Relaxed surfaces of Cs2SnS2Se (C2/m)

Miller indices refer to the conventional cell with roughly a = 14.2 Å, b = 7.5 Å, c = 10.2 Å, beta = 124.7°. A slab's termination, or an adsorbate's site, needn't be the most stable one. Unless it was free, the lattice is the bulk crystal's, which may come from another functional.

A (11-1) slab (8 Cs, 8 S, 4 Se and 4 Sn atoms), relaxed in r2SCAN+rVV10:
24
Lattice="7.9565 0 0 0.381 9.369 0 0 0 26.6919" pbc="T T F"
Cs 1.875 5.939 8.39
S 4.312 3.454 8.7
Se 5.64 7.317 8.678
Cs 6.939 1.219 9.148
Sn 5.587 4.999 9.884
S 2.158 8.849 10.193
S 7.711 4.327 10.643
Sn 4.339 8.213 10.765
Cs 2.495 2.528 11.707
Se 4.234 5.882 11.94
S 5.231 0.308 12.084
Cs 8.132 7.262 12.738
Cs 6.334 3.257 13.954
S 0.898 0.842 14.608
Se 2.276 4.637 14.751
Cs 4.015 7.991 14.985
Sn 2.171 2.306 15.927
S 6.756 6.192 16.049
S 4.352 1.67 16.498
Sn 0.924 5.52 16.808
Cs 7.528 9.3 17.544
Se 0.87 3.202 18.014
S 2.198 7.066 17.992
Cs 4.635 4.581 18.302

A (110) slab (8 Cs, 8 S, 4 Se and 4 Sn atoms), relaxed in r2SCAN+rVV10:
24
Lattice="7.9565 0 0 -3.0072 8.8815 0 0 0 27.7989" pbc="T T F"
Cs 5.503 4.68 8.353
S 5.281 1.324 8.786
Se -1.963 8.383 9.187
Sn 7.347 1.446 9.854
S 0.448 3.544 9.961
Cs 1.578 7.001 9.975
S 4.322 5.437 11.529
Sn -2.405 7.447 11.572
Cs 3.154 2.003 11.759
Se 7.015 0.512 12.296
S -0.42 7.48 12.827
Cs -0.942 4.044 13.331
Cs 2.503 6.726 14.468
S 1.981 3.29 14.972
Se 5.51 1.377 15.503
Cs -1.593 8.767 16.04
Sn 3.966 3.323 16.227
S 5.195 5.332 16.27
Cs -0.017 3.768 17.824
S 1.113 7.226 17.838
Sn 5.178 0.442 17.945
Se 3.524 2.387 18.612
S 7.244 0.564 19.013
Cs 4.015 6.089 19.446

A (001) slab (8 Cs, 8 S, 4 Se and 4 Sn atoms), relaxed in r2SCAN+rVV10:
24
Lattice="7.3428 0 0 -3.6714 7.0588 0 0 0 31.95" pbc="T T F"
S 0 4.738 8.188
Cs 3.671 4.431 8.442
S 3.671 1.43 9.816
Sn 0 6.161 10.027
Cs 0 1.861 10.324
Se -1.921 5.478 11.68
Se 1.921 5.478 11.68
Cs 3.671 2.197 13.308
Sn 0 4.872 13.331
S 0 2.555 13.704
Cs 3.671 6.415 14.85
S 0 6.269 15.21
S 3.671 3.408 16.74
Cs 0 3.262 17.1
S 0 0.064 18.246
Cs 3.671 0.422 18.642
Sn 3.671 4.806 18.619
Se -1.75 4.199 20.27
Se 1.75 4.199 20.27
Cs 0 0.757 21.626
Sn 3.671 3.516 21.923
S 3.671 1.189 22.134
Cs 0 5.247 23.508
S 3.671 4.939 23.762

A (20-1) slab (8 Cs, 8 S, 4 Se and 4 Sn atoms), relaxed in r2SCAN+rVV10:
24
Lattice="7.3428 0 0 -3.6714 8.6281 0 0 0 29.4654" pbc="T T F"
S 3.671 6.258 8.56
Cs 0 6.535 8.593
Cs 3.671 2.986 9.732
S 0 3.384 9.968
Sn 3.671 6.909 10.802
Se -1.752 8.616 11.305
Se 1.752 8.616 11.305
Sn 0 1.724 11.616
S 3.671 5.237 12.456
Cs 0 5.649 12.732
S 0 2.386 13.867
Cs 3.671 2.153 14.366
Cs 3.671 7.686 15.099
S 0 7.453 15.598
Cs 0 4.19 16.734
S 3.671 4.602 17.009
Sn 0 8.115 17.849
Se 1.752 1.223 18.16
Se 5.59 1.223 18.16
Sn 3.671 2.93 18.663
S 0 6.455 19.497
Cs 3.671 6.853 19.733
Cs 0 3.304 20.872
S 3.671 3.581 20.905

A (11-2) slab (12 Cs, 12 S, 6 Se and 6 Sn atoms), relaxed in r2SCAN+rVV10 with the first 16 atoms held:
36
Lattice="7.9565 0 0 3.7692 13.4741 0 0 0 30.4828" pbc="T T F"
S 4.343 1.38 12.3
Cs 1.691 3.685 12.948
Cs 3.639 8.1 13.425
S 8.944 10.405 14.074
Sn 5.554 2.092 14.174
Se 5.833 4.684 14.169
S 7.617 1.085 14.637
Cs 6.238 12.634 14.585
S 2.281 5.645 15.846
Cs 7.429 7.57 15.898
Se 4.065 2.046 16.314
Sn 4.345 4.638 16.309
S 4.724 9.8 16.409
Cs 10.029 12.104 17.058
Cs 8.207 3.045 17.534
S 5.556 5.35 18.183
S 7.59 6.2 8.348
Cs 5.119 8.554 9.082
Sn 8.899 7.061 10.047
Se 9.139 9.679 9.99
Cs 5.658 4.191 10.396
S 3.01 6.099 10.602
S 5.618 10.649 11.815
Cs 10.67 12.457 11.837
Se 7.442 7.097 12.248
Sn 7.723 9.679 12.185
Se 6.226 13.107 18.235
Sn 5.944 10.525 18.298
Cs 2.997 7.747 18.646
S 8.05 9.556 18.668
S 6.889 0.631 19.881
Cs 4.24 2.539 20.087
Sn 4.769 13.144 20.436
Se 4.528 10.525 20.493
Cs 8.548 11.65 21.401
S 2.308 0.53 22.135

A (22-1) slab (16 Cs, 16 S, 8 Se and 8 Sn atoms), relaxed in r2SCAN+rVV10:
48
Lattice="7.9565 0 0 -2.6262 17.0552 0 0 0 29.751" pbc="T T F"
Cs 1.812 6.999 8.339
Se 6.034 8.55 8.297
S 2.329 10.295 8.797
S 4.364 4.868 9.415
Cs 2.484 13.52 9.478
Sn 4.45 10.033 9.738
Sn 5.651 6.7 10.071
S 5.457 11.987 10.588
Cs 6.856 2.837 10.709
S -0.249 6.192 11.12
Se 2.729 16.588 11.521
Cs 0.166 9.745 11.642
Se 4.262 8.237 11.658
Cs -1.398 15.088 11.82
S 1.762 1.502 12.119
Cs 2.544 4.932 12.552
S 1.291 13.008 12.737
Sn 3.868 1.105 13.041
Sn 2.504 14.872 13.486
S 5.153 2.901 13.821
Cs 4.066 11.144 13.834
Cs 6.315 6.278 14.511
S 4.536 14.542 14.599
Se 2.533 7.897 14.82
Se 0.97 16.382 14.931
Cs 7.771 0.945 15.24
S -1.033 9.736 15.152
S 0.977 4.322 15.93
Cs -0.563 13.135 15.917
Sn 0.999 9.407 16.265
Sn 2.261 6.119 16.71
S 2.211 11.271 17.014
Cs 3.585 2.291 17.199
S 4.368 5.721 17.632
Cs 4.901 9.191 17.931
Cs 3.337 14.533 18.109
Se -0.759 16.041 18.093
Se 0.774 7.691 18.23
S 6.378 1.032 18.631
Cs 7.23 4.386 19.042
S 6.002 12.291 19.163
Sn 0.478 0.524 19.68
Sn -0.947 14.246 20.013
S 1.765 2.356 20.336
Cs 1.019 10.759 20.273
S 1.174 13.984 20.954
Cs 4.318 0.224 21.412
Se 5.426 15.729 21.454

A (13-1) slab (20 Cs, 20 S, 10 Se and 10 Sn atoms), relaxed in r2SCAN+rVV10 with the first 24 atoms held:
60
Lattice="12.0485 0 0 2.9593 15.3844 0 0 0 29.6087" pbc="T T F"
Sn 8.372 8.576 12.589
S 13.482 8.667 12.611
Se 5.003 2.665 12.944
Cs 4.562 9.972 12.932
S 7.996 10.821 13.14
Cs 11.495 11.521 13.313
Cs 6.472 13.99 13.919
S 9.971 14.691 14.091
Cs 10.445 0.155 14.3
Se 10.005 7.463 14.288
S 1.526 1.46 14.621
Sn 6.636 1.552 14.643
Sn 3.369 2.863 14.966
S 8.48 2.955 14.988
Cs 11.608 4.26 15.309
Se 2.959 12.337 15.321
S 2.993 5.109 15.517
Cs 6.492 5.809 15.689
Cs 13.518 8.278 16.296
S 4.969 8.978 16.468
Se 5.003 1.75 16.665
Cs 8.402 9.827 16.677
S 11.531 11.132 16.998
Sn 4.593 11.224 17.02
Se 14.776 14.188 8.227
Cs 13.379 10.268 9.387
S 4.745 10.743 9.432
Cs 8.119 11.416 9.608
S 11.243 12.889 9.943
Sn 4.359 13.005 9.86
Sn 13.103 14.313 10.19
S 6.247 14.323 10.345
Se 9.988 8.284 10.541
Cs 6.381 0.21 10.643
S 9.698 1.13 10.899
Cs 1.088 1.626 10.985
Cs 8.693 4.409 11.688
S 12.129 4.999 11.817
Se 2.693 13.182 11.889
Cs 3.427 5.89 12.077
S 6.534 7.147 12.345
Sn 11.642 7.251 12.258
S 6.431 12.653 17.264
Sn 13.371 12.549 17.35
Cs 9.538 13.91 17.532
Se 10.272 6.618 17.719
S 12.884 14.8 17.792
Cs 1.312 0.006 17.921
Cs 8.917 2.789 18.623
S 12.356 3.285 18.71
Cs 3.624 4.205 18.966
Se 2.976 11.516 19.068
S 6.718 5.477 19.264
Sn 11.911 5.486 19.419
Sn 8.606 6.795 19.748
S 1.721 6.91 19.666
Cs 4.846 8.384 20
S 8.219 9.057 20.177
Cs 11.634 9.531 20.221
Se 10.237 5.612 21.382

A (021) slab (16 Cs, 16 S, 8 Se and 8 Sn atoms), relaxed in r2SCAN+rVV10 with the first 18 atoms held:
48
Lattice="9.3768 0 0 2.2284 13.9405 0 0 0 30.7245" pbc="T T F"
S 3.974 4.967 12.921
Sn 4.592 7.223 13.03
Cs 5.328 11.515 13.052
Cs 7.029 3.805 14.303
Sn 7.764 8.096 14.324
S 8.382 10.353 14.433
Cs 10.019 13.297 14.931
S 9.275 6.472 15.079
Se 4.377 0.799 15.289
Se 5.428 7.78 15.436
S 0.53 2.107 15.646
Cs 2.014 9.223 15.794
S 3.651 12.167 16.291
Sn 2.041 0.483 16.401
Cs 2.776 4.774 16.422
Sn 5.213 1.356 17.694
Cs 6.705 11.005 17.673
S 5.831 3.612 17.804
Cs 3.6 12.921 8.397
Se 7.339 0.457 8.554
S 3.439 1.624 9.013
S 6.567 11.699 9.602
Sn 7.223 13.935 9.629
Cs 5.719 4.059 9.915
Sn 8.156 0.938 10.965
Cs 9.504 10.704 11.148
S 8.765 3.184 11.246
Cs 10.296 6.104 11.722
S 2.498 13.221 11.725
Se 6.925 7.579 11.895
Se 5.838 0.576 12.068
S 3.023 8.816 12.339
Cs 2.396 1.971 12.439
Cs 7.409 6.607 18.285
S 9.011 13.703 18.385
Se 3.967 8.003 18.657
Se 2.88 1 18.829
Cs 8.886 2.475 19.002
S 9.536 9.299 18.999
S 1.04 5.395 19.479
Cs 2.53 11.815 19.576
Sn 1.649 7.641 19.759
Cs 4.086 4.52 20.81
Sn 4.811 8.584 21.095
S 5.467 10.82 21.122
S 6.367 6.955 21.712
Se 2.466 8.122 22.171
Cs 8.434 9.598 22.328

A (010) slab (12 Cs, 12 S, 6 Se and 6 Sn atoms), relaxed in r2SCAN+rVV10:
36
Lattice="10.1673 0 0 2.4213 11.8027 0 0 0 27.5547" pbc="T T F"
Se 0 0 8.174
Sn 0.971 1.49 10.049
Sn 11.618 10.312 10.049
S 3.32 1.492 10.201
Cs 6.919 1.96 10.203
S 10.084 3.585 10.182
Cs 3.117 4.917 10.226
Cs 9.472 6.885 10.226
S 2.505 8.218 10.182
Cs 5.67 9.843 10.203
S 9.269 10.311 10.201
Se 6.294 5.901 11.847
Se 0 0 11.978
Cs 3.064 1.03 13.777
S 6.33 2.331 13.777
Cs 9.652 3.591 13.777
Sn 5.305 4.433 13.777
S 2.973 4.596 13.777
S 9.616 7.207 13.777
Sn 7.284 7.37 13.777
Cs 2.936 8.212 13.777
S 6.259 9.471 13.777
Cs 9.525 10.772 13.777
Se 0 0 15.577
Se 6.294 5.901 15.708
Cs 3.117 4.917 17.329
Cs 9.472 6.885 17.329
S 3.32 1.492 17.353
Cs 6.919 1.96 17.351
S 10.084 3.585 17.373
S 2.505 8.218 17.373
Cs 5.67 9.843 17.351
S 9.269 10.311 17.353
Sn 0.971 1.49 17.506
Sn 11.618 10.312 17.506
Se 0 0 19.381

A (31-1) slab (12 Cs, 12 S, 6 Se and 6 Sn atoms), relaxed in r2SCAN+rVV10 with the first 14 atoms held:
36
Lattice="9.3768 0 0 -3.95 11.9033 0 0 0 29.6479" pbc="T T F"
Cs -1.289 4.51 12.379
Cs 4.164 0.973 13.321
S 3.223 11.125 13.563
Se 2.125 4.053 13.794
Cs 6.277 9.338 13.821
Sn 4.461 5.165 14.112
S -0.221 7.301 14.555
S 5.972 3.666 15.093
Sn 1.289 5.803 15.536
Cs -0.527 1.629 15.827
Se 3.625 6.914 15.854
S -1.423 11.746 16.085
Cs 1.586 9.994 16.327
Cs 7.039 6.457 17.268
S 2.261 0.89 8.264
Cs 1.369 11.328 8.443
Se 4.696 10.356 9.93
Sn -2.33 11.538 10.11
Cs 3.382 3.568 10.179
S 6.341 1.865 10.68
S -0.717 10.131 11.087
Sn 7.838 0.287 11.573
Se 0.793 1.312 11.994
S 5.042 6.218 12.11
Cs 2.105 8.247 12.092
S 0.708 4.75 17.538
Cs 3.645 2.721 17.556
Se 4.957 9.655 17.654
Sn -2.088 10.68 18.075
S 6.467 0.836 18.561
S -0.591 9.102 18.968
Cs 2.368 7.399 19.469
Sn 4.13 11.333 19.538
Se 1.054 0.611 19.718
Cs 0.432 11.543 21.205
S 3.489 10.077 21.384

A (100) slab (8 Cs, 8 S, 4 Se and 4 Sn atoms), relaxed in r2SCAN+rVV10 with the first 10 atoms held:
24
Lattice="7.3428 0 0 0 10.1673 0 0 0 28.1827" pbc="T T F"
Cs 3.671 9.628 11.887
Sn 3.671 5.305 12.627
S 3.671 2.964 12.724
Cs 0 3.164 13.097
Se 1.755 6.294 14.091
Se 5.587 6.294 14.091
Cs 0 9.424 15.086
S 3.671 9.625 15.459
Sn 3.671 7.284 15.556
Cs 3.671 2.961 16.296
Se 5.132 10.052 8.46
Cs 3.417 3.243 9.046
S 7.19 3.352 9.546
Sn 6.72 1.1 9.8
Cs 7.108 6.926 10.318
S 3.56 6.342 10.533
S 0.204 10.153 11.675
S 7.138 2.435 16.507
S 3.783 6.247 17.65
Cs 0.235 5.663 17.865
Sn 0.622 1.321 18.383
S 0.153 9.236 18.637
Cs 3.926 9.346 19.136
Se 2.211 2.537 19.723

A (131) slab (20 Cs, 20 S, 10 Se and 10 Sn atoms), relaxed in r2SCAN+rVV10 with the first 28 atoms held:
60
Lattice="9.3768 0 0 4.7802 20.9538 0 0 0 30.0302" pbc="T T F"
Cs 8.087 1.833 12.675
Cs 5.954 10.484 12.775
Cs 4.253 18.295 12.77
Cs 6.716 5.993 12.871
Se 2.125 0.466 13.26
Sn 3.517 14.063 13.481
S 5.079 3.167 13.835
S 10.752 20.187 13.823
S 2.899 11.853 13.952
S 11.384 15.787 13.965
Sn 4.461 0.957 14.307
Se 5.854 14.554 14.528
Cs 10.639 9.028 14.917
Cs 2.025 4.536 15.012
Cs 8.506 17.679 15.018
Cs 9.268 13.188 15.113
Se 4.677 7.661 15.502
Sn 1.289 0.304 15.724
S 8.523 6.428 16.065
S 7.631 10.362 16.078
S 9.155 2.028 16.207
S 5.451 19.048 16.195
Sn 7.013 8.152 16.549
Se 3.625 0.795 16.77
Cs 3.814 16.223 17.159
Cs 6.277 3.92 17.26
Cs 4.576 11.731 17.255
Cs 11.82 20.382 17.356
Cs 7.707 8.366 8.406
Se 1.749 6.88 8.789
S 5.656 5.833 9.432
S 4.726 9.735 9.406
Sn 4.086 7.529 9.788
Cs 3.36 3.601 10.697
Cs 10.253 15.761 10.685
Cs 11.165 11 10.764
Se 4.295 14.218 11.008
Sn 10.299 6.805 11.239
S 8.258 13.089 11.602
S 7.258 16.981 11.644
S 8.809 8.559 11.731
S 9.691 4.622 11.859
Sn 6.658 14.754 12.022
Se 3.238 7.323 12.284
Se 7.292 14.892 17.747
Sn 3.872 7.461 18.008
S 10.216 17.594 18.171
S 11.098 13.656 18.299
S 3.273 5.234 18.386
S 2.272 9.127 18.428
Sn 9.608 15.411 18.792
Se 6.235 7.998 19.022
Cs 9.654 6.455 19.345
Cs 8.742 11.215 19.266
Cs 7.171 18.614 19.333
Sn 6.444 14.686 20.243
S 5.804 12.48 20.624
S 4.874 16.383 20.598
Se 8.781 15.335 21.241
Cs 12.2 13.849 21.624
